Relaxed structures: P6/mmm VB2(10-11) on P-3m1 CaCd2As2(0001)

6 cells of VB2(10-11) on 4 of CaCd2As2(0001), with [10-1-2] along [1-100]; the film is strained by −1.8% and −4.0% in the plane and +1.3% along its normal. The learned potential PET-MAD placed the film on the substrate, for up to three pairs of terminations. DFT then relaxed up to 6 Å on each side of the interface, with the rest of the substrate held and the rest of the film rigid, and the same atoms of each slab alone.

The interface (32 As, 72 B, 16 Ca, 32 Cd and 36 V atoms), relaxed in r2SCAN+rVV10:
188
Lattice="0 7.617 0 -8.7953 0 0 0 0 53.76" pbc="T T F"
Cd -6.598 1.271 7.341
Cd -2.201 1.271 7.341
Cd -4.399 5.08 7.341
Cd -0.002 5.08 7.341
As -4.402 2.54 7.911
As -0.005 2.54 7.911
As -6.601 6.349 7.911
As -2.203 6.349 7.911
Ca -8.793 0.005 9.715
Ca -4.396 0.005 9.715
Ca -6.595 3.813 9.715
Ca -2.197 3.813 9.715
As -6.597 1.27 11.397
As -2.2 1.27 11.397
As -4.398 5.078 11.397
As -0.001 5.078 11.397
Cd -4.398 2.539 12.308
Cd 0 2.539 12.308
Cd -6.597 6.348 12.308
Cd -2.199 6.348 12.308
Cd -6.597 1.27 14.215
Cd -2.199 1.27 14.215
Cd -4.398 5.078 14.215
Cd 0 5.078 14.215
As -4.398 2.539 15.152
As 0 2.539 15.152
As -6.597 6.348 15.152
As -2.199 6.348 15.152
Ca -4.398 0 16.839
Ca 0 0 16.839
Ca -6.597 3.808 16.839
Ca -2.199 3.808 16.839
As -6.597 1.27 18.526
As -2.199 1.27 18.526
As -4.398 5.078 18.526
As 0 5.078 18.526
Cd -4.398 2.539 19.463
Cd 0 2.539 19.463
Cd -6.597 6.348 19.463
Cd -2.199 6.348 19.463
Cd -6.597 1.27 21.37
Cd -2.199 1.27 21.37
Cd -4.398 5.078 21.37
Cd 0 5.078 21.37
As -4.398 2.539 22.307
As 0 2.539 22.307
As -6.597 6.348 22.307
As -2.199 6.348 22.307
Ca -4.398 0 23.994
Ca 0 0 23.994
Ca -6.597 3.808 23.994
Ca -2.199 3.808 23.994
As -6.597 1.27 25.68
As -2.199 1.27 25.68
As -4.398 5.078 25.68
As 0 5.078 25.68
Cd -4.398 2.539 26.618
Cd 0 2.539 26.618
Cd -6.597 6.348 26.618
Cd -2.199 6.348 26.618
Cd -6.597 1.27 28.525
Cd -2.199 1.27 28.525
Cd -4.398 5.078 28.525
Cd 0 5.078 28.525
As -6.597 6.336 29.414
As -4.377 2.516 29.465
As -0.021 2.516 29.464
As -2.2 6.363 29.475
Ca -6.598 3.738 31.119
Ca -2.2 3.884 31.107
Ca -8.716 7.542 31.163
Ca -4.48 7.544 31.166
As -8.726 5.037 32.721
As -4.472 5.037 32.719
As -6.601 1.199 32.813
Cd -2.201 5.946 33.73
Cd -8.626 2.589 33.802
Cd -4.577 2.591 33.801
Cd -6.599 6.272 33.832
As -2.205 1.14 33.916
B -2.207 7.524 35.695
B -6.604 3.833 35.903
B -3.652 3.835 35.914
B -0.761 3.835 35.914
B -8.09 7.611 35.901
B -5.119 7.611 35.9
V -6.604 1.571 36.253
V -3.642 1.58 36.285
V -0.771 1.58 36.285
B -8.076 3.212 36.339
B -5.132 3.212 36.339
V -8.079 5.387 36.313
V -5.13 5.387 36.314
B -6.604 7.022 36.348
B -2.207 3.235 36.422
V -2.207 5.377 36.406
B -3.66 7.012 36.395
B -0.753 7.012 36.396
B -8.07 2.178 37.809
B -5.139 2.178 37.809
B -2.207 2.162 37.836
B -6.604 5.992 37.831
B -3.674 6 37.856
B -0.74 6 37.856
V -8.069 0.006 38.194
V -5.139 0.006 38.193
V -2.207 0.001 38.219
V -6.604 3.806 38.191
V -3.682 3.797 38.222
V -0.731 3.797 38.222
B -6.604 1.627 38.498
B -3.676 1.621 38.507
B -0.737 1.621 38.507
B -8.068 5.436 38.519
B -5.141 5.436 38.519
B -2.207 5.431 38.528
B -6.604 0.543 39.822
B -3.674 0.537 39.825
B -0.739 0.537 39.825
B -8.068 4.346 39.829
B -5.141 4.346 39.829
B -2.207 4.342 39.833
V -8.067 2.171 40.184
V -5.142 2.171 40.184
V -2.207 2.176 40.181
V -6.604 5.979 40.18
V -3.674 5.979 40.19
V -0.739 5.979 40.19
B -6.604 3.802 40.494
B -3.673 3.802 40.494
B -0.741 3.802 40.494
B -8.07 7.61 40.494
B -5.138 7.61 40.494
B -2.207 7.61 40.494
B -6.604 2.725 41.816
B -3.673 2.725 41.816
B -0.741 2.725 41.816
B -8.07 6.533 41.816
B -5.138 6.533 41.816
B -2.207 6.533 41.816
V -6.604 0.55 42.148
V -3.673 0.55 42.148
V -0.741 0.55 42.148
V -8.07 4.358 42.148
V -5.139 4.358 42.148
V -2.207 4.358 42.148
B -8.07 2.188 42.473
B -5.139 2.188 42.473
B -2.207 2.188 42.473
B -6.605 5.996 42.473
B -3.673 5.996 42.473
B -0.741 5.996 42.473
B -8.07 1.112 43.796
B -5.138 1.112 43.796
B -2.206 1.112 43.796
B -6.604 4.92 43.796
B -3.672 4.92 43.796
B -0.74 4.92 43.796
V -6.604 2.744 44.085
V -3.672 2.744 44.085
V -0.74 2.744 44.085
V -8.069 6.552 44.085
V -5.138 6.552 44.085
V -2.206 6.552 44.085
B -6.604 0.558 44.465
B -3.672 0.558 44.465
B -0.74 0.558 44.465
B -8.07 4.367 44.465
B -5.138 4.367 44.465
B -2.206 4.367 44.465
V -8.07 1.19 45.971
V -5.138 1.19 45.971
V -2.206 1.19 45.971
B -8.07 3.367 45.983
B -5.139 3.367 45.983
B -2.207 3.367 45.983
V -6.604 4.998 45.971
V -3.672 4.998 45.971
V -0.74 4.998 45.971
B -6.604 7.176 45.983
B -3.673 7.176 45.983
B -0.741 7.176 45.983
B -6.603 2.751 46.435
B -3.671 2.751 46.435
B -0.74 2.751 46.435
B -8.069 6.56 46.435
B -5.137 6.56 46.435
B -2.205 6.56 46.435

The strained slab of P6/mmm VB2(10-11) alone (72 B and 36 V atoms), relaxed in r2SCAN+rVV10:
108
Lattice="0 7.617 0 -8.7953 0 0 0 0 24" pbc="T T F"
B -6.604 3.789 6.733
B -3.672 3.789 6.733
B -0.74 3.789 6.733
B -8.07 7.597 6.733
B -5.138 7.597 6.733
B -2.206 7.597 6.733
B -8.07 3.168 7.127
B -5.138 3.168 7.127
B -2.206 3.168 7.128
B -6.604 6.976 7.127
B -3.672 6.976 7.127
B -0.74 6.976 7.128
V -6.604 1.548 7.17
V -3.672 1.548 7.17
V -0.74 1.548 7.17
V -8.07 5.356 7.17
V -5.138 5.356 7.17
V -2.206 5.356 7.17
B -8.07 2.177 8.671
B -5.138 2.177 8.671
B -2.206 2.177 8.671
B -6.604 5.986 8.671
B -3.672 5.986 8.671
B -0.74 5.986 8.671
V -6.604 3.795 9.046
V -3.672 3.795 9.046
V -0.74 3.795 9.046
V -8.07 7.603 9.046
V -5.138 7.603 9.046
V -2.206 7.603 9.046
B -6.604 1.613 9.354
B -3.672 1.613 9.354
B -0.74 1.613 9.354
B -8.07 5.422 9.354
B -5.138 5.422 9.354
B -2.206 5.422 9.354
B -6.604 0.526 10.665
B -3.672 0.526 10.665
B -0.74 0.526 10.665
B -8.07 4.334 10.665
B -5.138 4.334 10.665
B -2.206 4.334 10.665
V -8.07 2.159 11.02
V -5.138 2.159 11.02
V -2.206 2.159 11.02
V -6.604 5.967 11.02
V -3.672 5.967 11.02
V -0.74 5.967 11.02
B -6.604 3.789 11.334
B -3.672 3.789 11.334
B -0.74 3.789 11.334
B -8.07 7.598 11.334
B -5.138 7.598 11.334
B -2.206 7.598 11.334
B -6.604 2.712 12.655
B -3.672 2.712 12.655
B -0.74 2.712 12.655
B -8.07 6.52 12.655
B -5.138 6.52 12.655
B -2.206 6.52 12.655
V -6.604 0.537 12.987
V -3.672 0.537 12.987
V -0.74 0.537 12.987
V -8.07 4.346 12.987
V -5.138 4.346 12.987
V -2.206 4.346 12.987
B -8.07 2.175 13.312
B -5.138 2.175 13.312
B -2.206 2.175 13.312
B -6.604 5.983 13.312
B -3.672 5.983 13.312
B -0.741 5.983 13.312
B -8.069 1.099 14.635
B -5.138 1.099 14.635
B -2.206 1.099 14.635
B -6.603 4.908 14.635
B -3.672 4.908 14.635
B -0.74 4.908 14.635
V -6.603 2.731 14.924
V -3.671 2.731 14.924
V -0.739 2.731 14.924
V -8.069 6.54 14.924
V -5.137 6.54 14.924
V -2.205 6.54 14.924
B -6.603 0.546 15.304
B -3.671 0.546 15.304
B -0.74 0.546 15.304
B -8.069 4.354 15.304
B -5.137 4.354 15.304
B -2.205 4.354 15.304
V -8.069 1.177 16.811
V -5.138 1.177 16.811
V -2.206 1.177 16.811
B -8.07 3.355 16.822
B -5.138 3.355 16.822
B -2.206 3.355 16.822
V -6.603 4.986 16.811
V -3.672 4.986 16.811
V -0.74 4.986 16.811
B -6.604 7.163 16.822
B -3.672 7.163 16.822
B -0.74 7.163 16.822
B -6.603 2.739 17.274
B -3.671 2.739 17.274
B -0.739 2.739 17.274
B -8.069 6.547 17.274
B -5.137 6.547 17.274
B -2.205 6.547 17.274
